Relaxed structures from a DFT study of the asymmetric 40.5° grain boundary (5 -14 3)/(-5 -13 6) (Σ23) in CsCl-type RuAl

They can include metastable forms and reference structures, such as a clean host or a free molecule. Learned potentials proposed many of the starting structures, and made any amorphous part.

A form of the boundary (155 Al and 155 Ru atoms), relaxed in r2SCAN:
310
Lattice="9.8936 0 -0.0026 0.8994 13.6404 0.0141 4.7698 -3.3609 31.11" pbc="T T T"
Al 0 0 0
Ru 4.947 0 0
Ru 1.349 8.723 0.203
Al 6.293 8.729 0.211
Al 1.804 3.786 0.368
Ru 6.75 3.788 0.386
Ru 3.137 12.509 0.597
Al 8.108 12.526 0.59
Al 3.605 7.594 0.785
Ru 8.54 7.595 0.801
Ru 4.046 2.655 0.971
Al 9.002 2.662 0.972
Al 5.391 11.389 1.198
Ru 10.339 11.398 1.206
Al 0.908 6.456 1.349
Ru 5.847 6.464 1.366
Ru 1.343 1.536 1.578
Al 6.304 1.536 1.57
Al 2.699 10.259 1.778
Ru 7.657 10.277 1.784
Ru 3.153 5.33 1.95
Al 8.099 5.325 1.964
Al 3.581 0.385 2.152
Ru 8.545 0.418 2.192
Ru 4.951 9.143 2.377
Al 9.899 9.149 2.377
Al 5.405 4.194 2.526
Ru 10.375 4.197 2.521
Ru 6.763 12.923 2.758
Al 1.796 12.95 2.782
Ru 2.248 7.988 2.927
Al 7.192 8.021 2.947
Al 2.687 3.074 3.145
Ru 7.662 3.062 3.148
Ru 4.04 11.793 3.381
Al 8.973 11.84 3.411
Al 4.496 6.888 3.537
Ru 9.471 6.884 3.511
Ru 4.901 1.922 3.698
Al 9.885 1.982 3.767
Ru 1.349 10.708 3.938
Al 6.343 10.689 3.939
Ru 6.749 5.727 4.149
Al 1.775 5.757 4.128
Ru 2.27 0.825 4.368
Al 7.169 0.837 4.373
Al 3.502 9.485 4.502
Al 9.077 4.613 4.58
Ru 8.558 9.594 4.596
Ru 4.036 4.635 4.671
Al 4.542 -0.321 4.861
Ru 9.412 -0.203 4.972
Al 10.82 8.426 5.046
Al 6.192 3.434 5.124
Ru 5.825 8.446 5.142
Ru 1.332 3.52 5.349
Al 8.097 7.367 5.442
Al 2.587 12.244 5.57
Ru 3.079 7.287 5.738
Ru 7.587 12.208 5.77
Al 3.575 2.445 5.941
Ru 4.8 11.05 5.968
Al 9.92 11.207 5.957
Ru 8.389 2.528 6.144
Al 5.277 6.235 6.244
Al 10.719 1.339 6.423
Ru 5.741 1.285 6.483
Ru 10.139 6.218 6.535
Al 7.566 5.063 6.631
Al 2.729 5.011 6.728
Al 7.058 9.943 6.764
Ru 2.083 9.98 6.879
Ru 3.219 0.066 7.028
Al 8.111 0.193 7.088
Al 4.401 8.829 7.193
Ru 5.189 3.958 7.431
Al 9.423 8.789 7.357
Al 10.094 3.786 7.477
Ru 7.277 7.327 7.725
Al 2.124 7.482 7.936
Ru 10.538 -0.578 7.951
Ru 4.981 11.513 8.229
Ru 2.184 2.432 8.29
Ru 9.665 11.207 8.376
Ru 5.468 -0.049 8.463
Al 6.924 2.339 8.494
Ru 4.557 6.725 8.705
Ru 8.188 4.504 8.816
Al 9.534 6.658 9.03
Al 3.393 4.5 9.109
Ru 7.314 11.217 9.193
Ru 9.28 1.749 9.25
Al 6.029 8.938 9.296
Al 2.474 11.058 9.255
Ru 10.885 9.029 9.382
Ru 2.827 -0.3 9.502
Al 7.864 -0.326 9.698
Al 4.219 1.885 9.723
Al 10.499 3.995 10.048
Ru 5.626 4.017 10.052
Al 6.857 6.307 10.106
Ru 11.803 6.256 10.122
Ru 8.301 8.488 10.242
Al 3.345 8.371 10.322
Ru 10.109 -0.86 10.626
Ru 4.639 10.637 10.575
Ru 6.417 1.345 10.832
Al 11.342 1.402 10.838
Al 9.545 10.651 10.778
Al 5.071 -0.859 10.875
Al 7.86 3.46 11.119
Ru 2.833 3.522 11.188
Ru 9.107 5.721 11.319
Al 4.187 5.771 11.326
Ru 5.529 7.95 11.509
Al 10.443 7.871 11.634
Al 6.915 10.132 11.711
Ru 11.88 10.098 11.676
Ru 7.329 -1.292 11.949
Al 8.712 0.879 12.008
Al 3.275 12.315 11.959
Ru 3.699 0.869 12.068
Ru 10.037 3.037 12.307
Al 5.082 3.03 12.354
Ru 6.437 5.261 12.469
Al 11.353 5.266 12.508
Ru 2.833 7.436 12.705
Al 7.788 7.466 12.652
Al 4.175 9.613 12.949
Ru 9.122 9.636 12.967
Ru 5.528 11.806 13.139
Al 10.517 11.821 13.091
Ru 10.912 0.393 13.235
Al 5.943 0.41 13.278
Al 2.382 2.565 13.515
Ru 7.342 2.557 13.452
Ru 3.722 4.771 13.685
Al 8.663 4.762 13.68
Al 5.082 6.959 13.883
Ru 10 6.954 13.935
Ru 6.438 9.153 14.077
Al 11.395 9.154 14.068
Al 7.772 11.345 14.328
Ru 12.729 11.347 14.3
Al 3.26 -0.08 14.447
Ru 8.221 -0.096 14.419
Ru 4.629 2.098 14.683
Al 9.571 2.088 14.674
Al 5.988 4.304 14.823
Ru 10.906 4.295 14.863
Ru 7.334 6.492 15.06
Al 12.282 6.483 15.068
Ru 3.733 8.678 15.271
Al 8.658 8.694 15.306
Al 5.089 10.853 15.504
Ru 10.047 10.873 15.463
Al 10.465 -0.541 15.611
Ru 5.507 -0.56 15.651
Al 6.897 1.618 15.808
Ru 11.822 1.634 15.843
Al 3.273 3.829 16.047
Ru 8.221 3.82 16.055
Ru 4.649 6.017 16.252
Al 9.567 6.008 16.292
Al 5.984 8.225 16.44
Ru 10.926 8.214 16.431
Ru 7.333 10.408 16.696
Al 12.295 10.392 16.668
Ru 2.825 -1.035 16.814
Al 7.783 -1.033 16.787
Al 4.16 1.159 17.046
Ru 9.117 1.159 17.038
Ru 5.555 3.358 17.18
Al 10.473 3.353 17.231
Ru 11.833 5.541 17.43
Al 6.892 5.55 17.435
Al 13.172 7.747 17.599
Ru 8.213 7.755 17.662
Al 9.611 9.902 17.837
Ru 4.643 9.919 17.88
Al 5.038 -1.509 18.023
Ru 10.027 -1.494 17.975
Ru 6.433 0.677 18.148
Al 11.38 0.699 18.165
Ru 12.722 2.876 18.41
Al 7.767 2.846 18.463
Al 4.202 5.046 18.607
Ru 9.118 5.051 18.646
Ru 5.518 7.276 18.808
Al 10.472 7.282 18.761
Ru 11.856 9.443 19.046
Al 6.842 9.433 19.107
Ru 7.326 -2.037 19.152
Al 12.28 -2.003 19.156
Ru 3.674 0.214 19.438
Al 8.64 0.18 19.404
Al 5.112 2.441 19.481
Ru 10.026 2.363 19.606
Al 11.368 4.541 19.789
Ru 6.448 4.592 19.795
Ru 12.721 6.791 19.927
Al 7.695 6.852 19.995
Al 10.484 11.171 20.24
Al 6.01 -0.339 20.336
Al 4.213 8.91 20.277
Ru 9.137 8.968 20.283
Ru 10.915 -0.325 20.54
Ru 5.446 11.172 20.489
Al 12.209 1.941 20.793
Ru 7.254 1.824 20.873
Al 8.698 4.005 21.008
Ru 3.752 4.056 20.992
Al 5.055 6.317 21.067
Ru 9.929 6.295 21.063
Al 11.336 8.428 21.392
Al 7.691 10.638 21.417
Ru 12.727 10.612 21.612
Ru 4.67 1.283 21.733
Al 9.526 1.374 21.818
Ru 8.241 -0.905 21.922
Al 13.081 -0.746 21.86
Ru 6.275 8.563 21.865
Al 12.161 5.812 22.005
Al 6.021 3.654 22.084
Ru 7.367 5.808 22.299
Ru 10.997 3.587 22.41
Al 8.63 7.973 22.621
Ru 5.89 -0.894 22.739
Ru 10.087 10.361 22.651
Ru 13.371 7.88 22.825
Ru 10.574 -1.201 22.886
Al 13.43 2.83 23.178
Ru 5.016 10.891 23.164
Ru 8.278 2.985 23.39
Al 5.461 6.527 23.637
Ru 10.366 6.355 23.684
Al 6.132 1.523 23.758
Al 11.154 1.483 23.922
Al 7.444 10.119 24.026
Ru 12.335 10.246 24.087
Ru 13.472 0.332 24.236
Al 8.497 0.369 24.351
Al 12.826 5.301 24.387
Al 7.989 5.249 24.484
Ru 5.416 4.094 24.58
Ru 9.814 9.027 24.632
Al 4.836 8.973 24.692
Al 10.278 4.077 24.871
Ru 7.166 7.784 24.97
Ru 10.755 -0.738 25.147
Al 5.635 -0.895 25.158
Al 11.98 7.868 25.173
Ru 7.968 -1.895 25.345
Ru 12.476 3.025 25.377
Al 12.968 -1.932 25.545
Al 7.458 2.945 25.672
Ru 14.223 6.792 25.766
Ru 9.73 1.866 25.973
Al 9.362 6.878 25.991
Al 4.735 1.886 26.069
Ru 6.143 10.515 26.143
Al 11.013 10.633 26.254
Ru 11.518 5.678 26.444
Ru 6.997 0.719 26.518
Al 6.478 5.699 26.535
Al 12.052 0.827 26.613
Al 8.385 9.475 26.742
Ru 13.285 9.488 26.746
Ru 8.805 4.585 26.966
Al 13.78 4.555 26.986
Al 9.211 -0.377 27.176
Ru 14.206 -0.396 27.176
Al 5.669 8.33 27.347
Ru 10.654 8.391 27.417
Ru 6.084 3.429 27.604
Al 11.059 3.424 27.577
Al 6.582 -1.528 27.704
Ru 11.515 -1.48 27.734
Ru 7.893 7.25 27.967
Al 12.868 7.238 27.97
Al 8.363 2.291 28.167
Ru 13.307 2.324 28.188
Al 13.759 -2.638 28.333
Ru 8.792 -2.611 28.357
Ru 5.179 6.115 28.594
Al 10.15 6.119 28.589
Al 5.656 1.163 28.738
Ru 10.604 1.17 28.738
Ru 7.01 9.895 28.922
Al 11.974 9.927 28.963
Al 7.455 4.987 29.151
Ru 12.402 4.982 29.165
Ru 7.898 0.035 29.331
Al 12.856 0.053 29.337
Al 9.251 8.776 29.545
Ru 14.212 8.776 29.537
Ru 9.708 3.849 29.749
Al 14.646 3.856 29.766
Ru 5.216 -1.086 29.909
Al 10.164 -1.077 29.916
Al 6.552 7.65 30.143
Ru 11.509 7.658 30.144
Ru 7.015 2.717 30.314
Al 11.95 2.718 30.33
Al 7.447 -2.214 30.525
Ru 12.418 -2.196 30.517
Ru 8.805 6.524 30.729
Al 13.751 6.526 30.747
Al 9.262 1.583 30.904
Ru 14.206 1.589 30.911

A form of the boundary (155 Al and 155 Ru atoms), relaxed in r2SCAN:
310
Lattice="9.8936 0 0 0.8994 13.6404 -0.002 3.6011 -4.1736 31.0706" pbc="T T T"
Al 0 0 0
Ru 4.947 0 0
Ru 1.351 8.721 0.191
Al 6.299 8.72 0.189
Al 1.781 3.79 0.413
Ru 6.743 3.784 0.411
Ru 3.149 12.512 0.58
Al 8.105 12.527 0.595
Al 3.609 7.586 0.761
Ru 8.553 7.599 0.782
Ru 4.036 2.655 0.979
Al 9.003 2.673 0.989
Al 5.397 11.391 1.19
Ru 10.346 11.393 1.183
Al 0.901 6.454 1.374
Ru 5.85 6.46 1.38
Ru 1.339 1.539 1.584
Al 6.287 1.539 1.596
Ru 7.658 10.269 1.747
Al 2.713 10.264 1.755
Ru 3.143 5.328 1.969
Al 8.112 5.331 1.963
Al 3.589 0.405 2.167
Ru 8.541 0.428 2.184
Ru 4.954 9.128 2.341
Al 9.907 9.13 2.36
Al 5.378 4.176 2.544
Ru 10.34 4.205 2.597
Al 1.811 12.941 2.757
Ru 6.747 12.939 2.763
Ru 2.29 7.996 2.902
Al 7.227 8.015 2.921
Al 2.68 3.081 3.169
Ru 7.658 3.074 3.16
Al 8.978 11.805 3.344
Ru 4.046 11.801 3.355
Al 4.491 6.856 3.532
Ru 9.474 6.862 3.538
Ru 4.913 1.944 3.751
Al 9.868 1.991 3.783
Ru 1.372 10.694 3.912
Al 6.315 10.679 3.913
Ru 6.721 5.726 4.073
Al 1.789 5.755 4.153
Ru 2.245 0.84 4.345
Al 7.159 0.863 4.393
Al 3.575 9.568 4.521
Ru 8.591 9.544 4.571
Ru 4.048 4.589 4.725
Al 8.971 4.648 4.777
Al 4.441 -0.315 4.927
Ru 9.389 -0.245 4.895
Ru 5.85 8.431 5.041
Al 10.896 8.417 4.956
Al 6.319 3.503 5.226
Ru 1.3 3.535 5.396
Al 8.019 7.25 5.496
Al 2.645 12.211 5.544
Ru 7.62 12.219 5.553
Ru 3.146 7.319 5.7
Al 9.965 11.231 5.93
Al 3.447 2.41 6.025
Ru 4.923 11.085 6.091
Ru 8.453 2.437 6.16
Al 10.681 1.216 6.308
Al 5.36 6.198 6.257
Ru 5.623 1.301 6.48
Ru 10.251 6.307 6.511
Al 7.099 9.998 6.621
Al 2.721 5.143 6.725
Ru 7.539 5.155 6.904
Ru 2.098 9.971 6.902
Al 9.428 8.817 7.036
Al 7.99 0.124 7.058
Al 4.542 8.775 7.096
Ru 2.985 0.116 7.235
Ru 5.162 3.798 7.495
Al 9.97 3.994 7.485
Al 5.297 -0.903 7.605
Ru 6.958 7.713 7.779
Ru 10.248 -0.825 7.875
Al 2.081 7.546 7.859
Ru 9.129 11.011 8.188
Al 3.992 11.266 8.262
Ru 1.37 1.834 8.569
Ru 4.168 6.368 8.645
Al 6.351 1.75 8.717
Ru 7.66 3.847 8.849
Al 2.96 3.874 8.909
Al 8.949 6.284 8.851
Ru 6.567 10.688 9.085
Ru 10.246 8.482 9.23
Al 11.547 10.632 9.344
Ru 8.744 1.3 9.393
Ru 3.781 1.355 9.441
Al 5.37 8.502 9.491
Ru 2.171 -0.61 9.644
Al 7.215 -0.797 9.664
Ru 11.296 5.765 9.774
Al 6.337 5.906 9.99
Ru 5.144 3.634 10.074
Al 9.971 3.564 10.075
Ru 7.69 8.003 10.346
Al 2.697 7.956 10.39
Al 4.522 -1.251 10.629
Ru 9.475 -1.229 10.594
Al 8.942 10.228 10.6
Ru 3.955 10.261 10.551
Ru 5.881 0.928 10.977
Al 10.757 0.979 11.006
Ru 2.361 3.049 11.09
Al 3.569 5.333 11.226
Ru 8.521 5.285 11.198
Al 7.288 3.029 11.255
Al 9.917 7.43 11.525
Ru 4.929 7.466 11.568
Al 6.29 9.73 11.683
Ru 11.23 9.692 11.68
Ru 7.623 11.918 11.904
Ru 3.205 0.477 11.982
Al 2.649 11.912 11.965
Al 8.159 0.444 12.065
Ru 9.488 2.648 12.329
Al 4.53 2.624 12.388
Al 10.802 4.858 12.382
Ru 5.835 4.847 12.451
Ru 2.25 6.988 12.667
Al 7.222 7.009 12.674
Al 3.563 9.213 12.903
Ru 8.535 9.22 12.886
Ru 4.932 11.416 13.044
Al 9.898 11.417 13.042
Al 5.376 -0.047 13.312
Ru 10.342 -0.035 13.285
Al 1.845 2.13 13.48
Ru 6.778 2.13 13.519
Ru 3.132 4.353 13.63
Al 8.08 4.368 13.641
Al 4.485 6.517 13.915
Ru 9.45 6.518 13.854
Ru 5.84 8.728 14.031
Al 10.792 8.729 14.024
Al 7.177 10.927 14.269
Ru 12.122 10.932 14.284
Al 2.704 -0.512 14.427
Ru 7.648 -0.522 14.442
Ru 4.058 1.665 14.685
Al 9.013 1.664 14.687
Al 5.383 3.883 14.837
Ru 10.348 3.88 14.805
Ru 6.752 6.055 15.047
Al 11.696 6.05 15.057
Ru 3.126 8.253 15.236
Al 8.085 8.269 15.215
Al 4.505 10.44 15.412
Ru 9.459 10.46 15.419
Ru 4.935 -0.998 15.651
Al 9.889 -0.977 15.658
Ru 11.268 1.21 15.834
Al 6.309 1.193 15.855
Al 2.698 3.412 16.013
Ru 7.642 3.407 16.023
Al 9.011 5.579 16.233
Ru 4.046 5.582 16.265
Al 5.381 7.799 16.383
Ru 10.336 7.798 16.385
Ru 6.746 9.984 16.628
Al 11.69 9.974 16.643
Ru 2.272 -1.47 16.786
Al 7.217 -1.464 16.801
Al 3.602 0.734 17.046
Ru 8.554 0.734 17.039
Ru 4.944 2.944 17.216
Al 9.909 2.946 17.155
Al 6.314 5.095 17.429
Ru 11.262 5.11 17.44
Ru 7.616 7.333 17.551
Al 12.549 7.333 17.59
Ru 4.052 9.498 17.785
Al 9.018 9.509 17.758
Al 4.496 -1.955 18.028
Ru 9.462 -1.954 18.026
Ru 5.859 0.242 18.184
Al 10.831 0.25 18.167
Al 7.172 2.453 18.396
Ru 12.144 2.475 18.403
Ru 8.559 4.615 18.619
Al 3.592 4.604 18.688
Ru 4.906 6.814 18.741
Al 9.864 6.838 18.682
Al 6.235 9.018 19.005
Al 11.745 -2.45 19.105
Ru 11.189 8.986 19.088
Ru 6.771 -2.455 19.166
Al 8.104 -0.267 19.387
Ru 3.164 -0.23 19.39
Al 4.477 2.032 19.545
Ru 9.465 1.997 19.501
Al 10.825 4.129 19.844
Al 7.106 6.434 19.815
Ru 5.873 4.178 19.872
Ru 12.033 6.413 19.98
Al 3.637 8.483 20.064
Ru 8.513 8.534 20.093
Al 9.872 10.714 20.441
Al 5.452 -0.766 20.47
Ru 10.439 -0.799 20.519
Ru 4.919 10.691 20.476
Ru 6.704 1.459 20.724
Al 11.697 1.506 20.68
Ru 9.25 5.828 20.996
Al 4.423 5.899 20.995
Al 8.058 3.556 21.08
Ru 3.098 3.697 21.296
Ru 12.223 10.073 21.426
Al 7.179 10.259 21.406
Al 9.024 0.96 21.579
Ru 10.613 8.107 21.629
Al 2.847 -1.17 21.726
Ru 5.65 8.163 21.677
Ru 4.148 0.981 21.84
Ru 7.827 -1.226 21.985
Al 5.445 3.178 22.219
Ru 6.734 5.616 22.221
Al 11.434 5.588 22.161
Ru 10.226 3.094 22.425
Al 8.043 7.713 22.353
Ru 13.024 7.629 22.501
Al 10.402 -1.803 22.808
Ru 5.265 -1.549 22.882
Al 12.313 1.917 23.211
Ru 4.146 10.287 23.195
Ru 7.436 1.749 23.291
Al 9.097 10.366 23.465
Al 4.424 5.468 23.585
Ru 9.232 5.665 23.575
Ru 11.409 9.346 23.835
Al 4.966 0.645 24.034
Al 9.852 0.688 23.974
Al 6.404 9.338 24.012
Ru 12.296 -0.509 24.168
Ru 6.855 4.307 24.166
Al 11.673 4.319 24.345
Al 7.295 -0.536 24.449
Ru 4.143 3.155 24.559
Ru 8.771 8.161 24.59
Al 9.034 3.264 24.813
Al 3.713 8.246 24.762
Ru 5.941 7.025 24.91
Ru 9.472 -1.623 24.979
Al 10.947 7.052 25.045
Al 4.429 -1.769 25.14
Ru 11.248 2.143 25.37
Ru 6.774 -2.757 25.517
Al 11.749 -2.749 25.526
Al 6.375 2.213 25.574
Ru 13.094 5.927 25.674
Al 8.075 5.959 25.844
Ru 8.544 1.031 26.029
Al 3.498 1.045 26.114
Al 9.953 9.777 26.143
Ru 5.005 9.707 26.175
Al 5.423 4.815 26.293
Ru 10.346 4.873 26.345
Ru 5.803 -0.081 26.499
Al 10.819 -0.106 26.549
Al 7.235 8.6 26.677
Ru 12.149 8.622 26.725
Al 12.606 3.707 26.917
Ru 7.673 3.737 26.997
Al 8.079 -1.216 27.157
Ru 13.022 -1.232 27.158
Al 4.526 7.471 27.287
Ru 9.481 7.518 27.319
Ru 4.92 2.6 27.532
Al 9.903 2.606 27.538
Al 5.416 -2.342 27.726
Ru 10.348 -2.339 27.715
Ru 6.736 6.389 27.91
Al 11.714 6.381 27.901
Al 7.167 1.448 28.149
Ru 12.104 1.466 28.168
Ru 7.647 -3.477 28.307
Al 12.583 -3.478 28.313
Ru 4.054 5.257 28.473
Al 9.016 5.286 28.526
Al 4.487 0.333 28.71
Ru 9.44 0.334 28.729
Ru 5.853 9.034 28.886
Al 10.805 9.057 28.903
Al 6.282 4.131 29.107
Ru 11.251 4.135 29.101
Ru 6.736 -0.807 29.323
Al 11.681 -0.802 29.315
Al 8.107 7.923 29.474
Ru 13.056 7.923 29.486
Ru 8.544 3.002 29.69
Al 13.493 3.009 29.696
Ru 4.048 -1.931 29.887
Al 8.997 -1.929 29.88
Al 5.391 6.789 30.081
Ru 10.358 6.807 30.091
Ru 5.841 1.864 30.288
Al 10.785 1.876 30.309
Al 6.289 -3.064 30.475
Ru 11.246 -3.049 30.49
Ru 7.652 5.678 30.659
Al 12.613 5.673 30.657
Al 8.095 0.742 30.881
Ru 13.043 0.742 30.879

A form of the boundary (153 Al and 153 Ru atoms), relaxed in r2SCAN:
306
Lattice="9.8936 0 0.0047 0.8994 13.6404 -0.0003 -4.3043 -5.696 30.6597" pbc="T T T"
Al 0 0 0
Ru 4.947 0 0
Ru 1.325 8.723 0.229
Al 6.275 8.737 0.235
Al 1.812 3.769 0.373
Ru 6.766 3.788 0.377
Ru 3.129 12.523 0.604
Al 8.096 12.517 0.599
Al 3.598 7.601 0.776
Ru 8.552 7.604 0.784
Ru 4.047 2.653 0.968
Al 9.027 2.661 0.951
Al 5.377 11.38 1.186
Ru 10.324 11.398 1.217
Al 0.911 6.46 1.378
Ru 5.847 6.465 1.372
Al 6.296 1.513 1.538
Ru 1.346 1.533 1.606
Al 2.692 10.282 1.79
Ru 7.643 10.274 1.797
Ru 3.195 5.336 1.911
Al 8.141 5.35 1.912
Al 3.572 0.407 2.178
Ru 8.565 0.407 2.17
Ru 4.932 9.127 2.388
Al 9.855 9.152 2.409
Ru 0.49 4.198 2.538
Al 5.396 4.186 2.523
Ru 6.704 12.912 2.768
Al 1.762 12.954 2.797
Al 7.226 8.017 2.932
Ru 2.27 8.036 2.95
Al 2.69 3.089 3.149
Ru 7.635 3.077 3.064
Ru 4.025 11.811 3.384
Al 8.949 11.814 3.41
Al 4.482 6.914 3.57
Ru 9.501 6.885 3.586
Ru 4.942 1.923 3.718
Al -0.026 1.984 3.789
Al 6.245 10.649 3.905
Ru 1.287 10.725 3.946
Al 1.914 5.75 3.974
Ru 6.765 5.762 4.04
Al 7.21 0.872 4.176
Ru 2.183 0.866 4.398
Al 8.952 4.592 4.488
Al 3.561 9.539 4.592
Ru 4.062 4.645 4.699
Ru 8.455 9.549 4.685
Al 4.316 -0.223 5.028
Al 0.966 8.557 4.972
Ru 5.905 8.444 5.113
Ru -0.635 -0.234 5.19
Al 6.26 3.515 5.228
Al 2.499 12.237 5.36
Ru 1.278 3.642 5.518
Ru 7.37 12.293 5.453
Al 8.048 7.269 5.642
Al 3.616 2.464 5.723
Ru 8.44 2.513 5.915
Ru 3.039 7.298 5.928
Al 0.485 6.107 6.089
Al 5.475 6.089 6.091
Al 9.784 11.049 6.105
Ru 4.843 11.129 6.142
Ru 6.175 1.089 6.477
Al 0.985 1.281 6.48
Ru 7.885 4.978 6.766
Al 3.046 4.842 6.876
Ru 2.211 10.191 6.925
Ru 0.244 8.292 7.248
Ru 6.95 10.413 7.243
Al 5.074 8.495 7.306
Ru 2.527 -0.815 7.521
Ru 5.139 3.64 7.637
Al 7.363 -0.942 7.674
Ru 8.652 1.147 7.844
Al 3.937 1.261 7.942
Al 0.035 3.587 7.872
Ru 7.601 7.976 8.08
Ru 1.373 5.798 8.269
Ru -0.139 -1.364 8.357
Al 2.681 7.958 8.37
Al 6.36 5.801 8.486
Ru 4.124 10.266 8.597
Al 4.721 -1.314 8.706
Al 9.147 10.157 8.655
Ru 2.375 3.085 8.825
Ru 6.114 0.921 9.039
Al 7.319 3.186 9.014
Al 1.08 0.851 9.068
Ru 8.682 5.307 9.331
Al 3.704 5.235 9.405
Al 0.062 7.511 9.637
Ru 4.969 7.517 9.587
Ru 1.496 9.708 9.616
Al 6.423 9.639 9.748
Ru 6.868 -1.804 9.902
Al 1.91 -1.73 9.942
Ru 3.331 0.405 10.129
Al 8.267 0.313 10.245
Ru -0.375 2.571 10.206
Al 4.587 2.634 10.251
Al 1.009 4.718 10.546
Ru 5.935 4.764 10.571
Ru 2.348 6.981 10.702
Al 7.304 7.012 10.698
Ru 8.648 9.194 10.919
Al 3.658 9.199 10.964
Al 0.147 11.378 11.037
Ru 5.067 11.363 11.083
Ru 0.587 -0.083 11.316
Al 5.527 -0.11 11.373
Al 1.897 2.138 11.407
Ru 6.841 2.129 11.464
Ru 3.245 4.274 11.683
Al 8.221 4.296 11.667
Ru -0.354 6.495 11.91
Al 4.568 6.483 11.929
Al 1.014 8.699 12.064
Ru 5.937 8.676 12.09
Ru 2.34 10.899 12.268
Al 7.278 10.882 12.286
Al 2.831 -0.575 12.491
Ru 7.769 -0.598 12.51
Al -0.81 1.642 12.639
Ru 4.143 1.636 12.651
Ru 0.548 3.806 12.87
Al 5.491 3.806 12.904
Al 1.903 6.008 13.052
Ru 6.846 6.009 13.06
Ru 3.233 8.208 13.293
Al 8.187 8.207 13.274
Ru -0.351 10.406 13.434
Al 4.593 10.409 13.446
Al 0.117 -1.047 13.677
Ru 5.056 -1.049 13.694
Ru 1.448 1.158 13.823
Al 6.395 1.159 13.834
Al 2.801 3.34 14.047
Ru 7.751 3.344 14.048
Al -0.805 5.538 14.253
Ru 4.138 5.529 14.257
Ru 0.556 7.732 14.443
Al 5.496 7.72 14.459
Ru 6.837 9.925 14.637
Al 1.89 9.951 14.621
Ru 2.365 -1.516 14.848
Al 7.306 -1.534 14.869
Ru -1.249 0.684 15.024
Al 3.695 0.694 15.013
Al 0.108 2.867 15.237
Ru 5.057 2.871 15.246
Ru 1.446 5.072 15.415
Al 6.396 5.076 15.424
Al 2.809 7.248 15.649
Ru 7.753 7.259 15.638
Al -0.802 9.476 15.793
Ru 4.138 9.459 15.814
Ru -0.334 -1.982 16.025
Al 4.614 -2.008 16.041
Al 1.008 0.223 16.202
Ru 5.947 0.211 16.218
Ru 2.365 2.414 16.404
Al 7.308 2.405 16.408
Ru -1.248 4.599 16.614
Al 3.702 4.603 16.614
Al 0.108 6.784 16.827
Ru 5.055 6.784 16.839
Ru 1.447 8.992 16.967
Al 6.386 8.99 16.984
Al 1.91 -2.466 17.216
Ru 6.854 -2.464 17.227
Al -1.684 -0.264 17.387
Ru 3.27 -0.266 17.368
Ru -0.343 1.934 17.601
Al 4.601 1.934 17.609
Al 1.012 4.137 17.757
Ru 5.955 4.137 17.792
Ru 2.361 6.306 18.011
Al 7.313 6.301 18.023
Ru -1.265 8.541 18.151
Al 3.672 8.518 18.171
Ru 4.164 -2.956 18.394
Al -0.774 -2.94 18.375
Al 5.489 -0.756 18.597
Ru 0.567 -0.733 18.571
Al 1.936 1.46 18.733
Ru 6.857 1.448 18.752
Al -1.718 3.646 18.995
Ru 3.258 3.669 18.979
Ru -0.338 5.814 19.197
Al 4.606 5.805 19.254
Ru 5.917 8.026 19.346
Al 0.976 8.053 19.289
Ru 1.436 -3.42 19.579
Al 6.356 -3.435 19.625
Ru -2.145 -1.252 19.743
Al 2.846 -1.256 19.697
Al -0.801 0.931 19.964
Ru 4.155 0.962 19.959
Ru 0.568 3.179 20.091
Al 5.494 3.225 20.116
Al 1.917 5.309 20.41
Al -1.763 7.629 20.416
Ru 6.879 5.372 20.455
Ru 3.173 7.537 20.533
Al 4.593 9.673 20.719
Ru -0.365 9.747 20.76
Al 0.08 -1.696 20.914
Ru 5.007 -1.766 21.046
Al 6.441 0.432 21.025
Ru 1.535 0.425 21.074
Ru -2.178 2.636 21.33
Al 2.799 2.708 21.256
Al -0.816 4.756 21.647
Ru 0.389 7.021 21.623
Al 5.423 7.092 21.593
Ru 4.128 4.858 21.836
Al -2.644 -2.214 22.007
Al 1.783 9.257 21.955
Ru 2.379 -2.323 22.064
Al 0.144 2.142 22.175
Al 3.823 -0.015 22.291
Ru 6.643 9.307 22.304
Ru 5.131 2.145 22.393
Ru -1.098 -0.033 22.582
Al 2.566 6.682 22.719
Al 6.469 4.356 22.789
Ru -2.149 6.795 22.818
Ru 1.364 4.303 23.024
Al -0.859 8.885 22.988
Ru 3.976 8.758 23.14
Ru -0.447 -2.47 23.418
Al 1.429 -0.552 23.355
Ru 6.259 -0.349 23.414
Ru 4.292 -2.249 23.737
Al 3.457 3.101 23.785
Ru -1.382 2.965 23.896
Al 5.519 6.661 24.182
Ru 0.328 6.853 24.185
Ru 1.66 -3.186 24.519
Al -3.281 -3.106 24.557
Al 6.018 1.836 24.572
Al 1.028 1.854 24.57
Ru 3.464 0.645 24.733
Ru -1.937 5.43 24.747
Al 2.887 5.479 24.939
Al -1.544 0.673 25.019
Ru 5.225 4.301 25.143
Ru -0.867 -4.35 25.209
Al 4.005 -4.294 25.302
Al 0.243 4.427 25.433
Ru 0.598 -0.502 25.548
Ru 7.138 8.177 25.471
Al 2.187 8.165 25.633
Al 5.537 -0.614 25.69
Ru -1.952 -1.607 25.976
Ru 2.441 3.298 25.963
Al 2.942 -1.596 26.069
Al -2.449 3.351 26.173
Ru 4.321 7.077 26.263
Al -0.706 7.071 26.485
Ru -0.262 2.181 26.622
Ru 5.216 -2.783 26.716
Al 4.589 2.193 26.688
Al 0.259 -2.706 26.756
Ru 1.561 6.02 26.944
Al 6.529 5.958 26.872
Al 2.021 1.029 27.092
Ru -2.998 1.058 27.076
Al -2.445 -3.872 27.251
Ru 2.479 -3.868 27.278
Al 3.814 4.853 27.512
Ru -1.131 4.866 27.597
Al -0.722 -0.074 27.73
Ru 4.234 -0.093 27.711
Ru -0.201 -4.969 27.893
Al 4.742 -5.011 27.864
Ru 6.013 3.745 28.124
Al 1.107 3.757 28.138
Al -3.351 -1.21 28.252
Ru 1.572 -1.184 28.274
Ru -2.062 7.536 28.492
Al 2.931 7.536 28.484
Al -1.637 2.593 28.749
Ru 3.308 2.607 28.751
Ru -1.14 -2.331 28.865
Al 3.811 -2.339 28.871
Al 0.208 6.43 29.123
Ru 5.158 6.41 29.056
Ru 0.657 1.478 29.29
Al 5.593 1.482 29.284
Ru -3.821 -3.456 29.445
Al 1.126 -3.437 29.476
Al -2.523 5.282 29.711
Ru 2.456 5.29 29.693
Ru -2.049 0.338 29.878
Al 2.906 0.341 29.886
Al -1.593 -4.574 30.063
Ru 3.374 -4.58 30.058
Ru -0.262 4.155 30.285
Al 4.691 4.174 30.289
Al 0.228 -0.794 30.426
Ru 5.178 -0.781 30.432
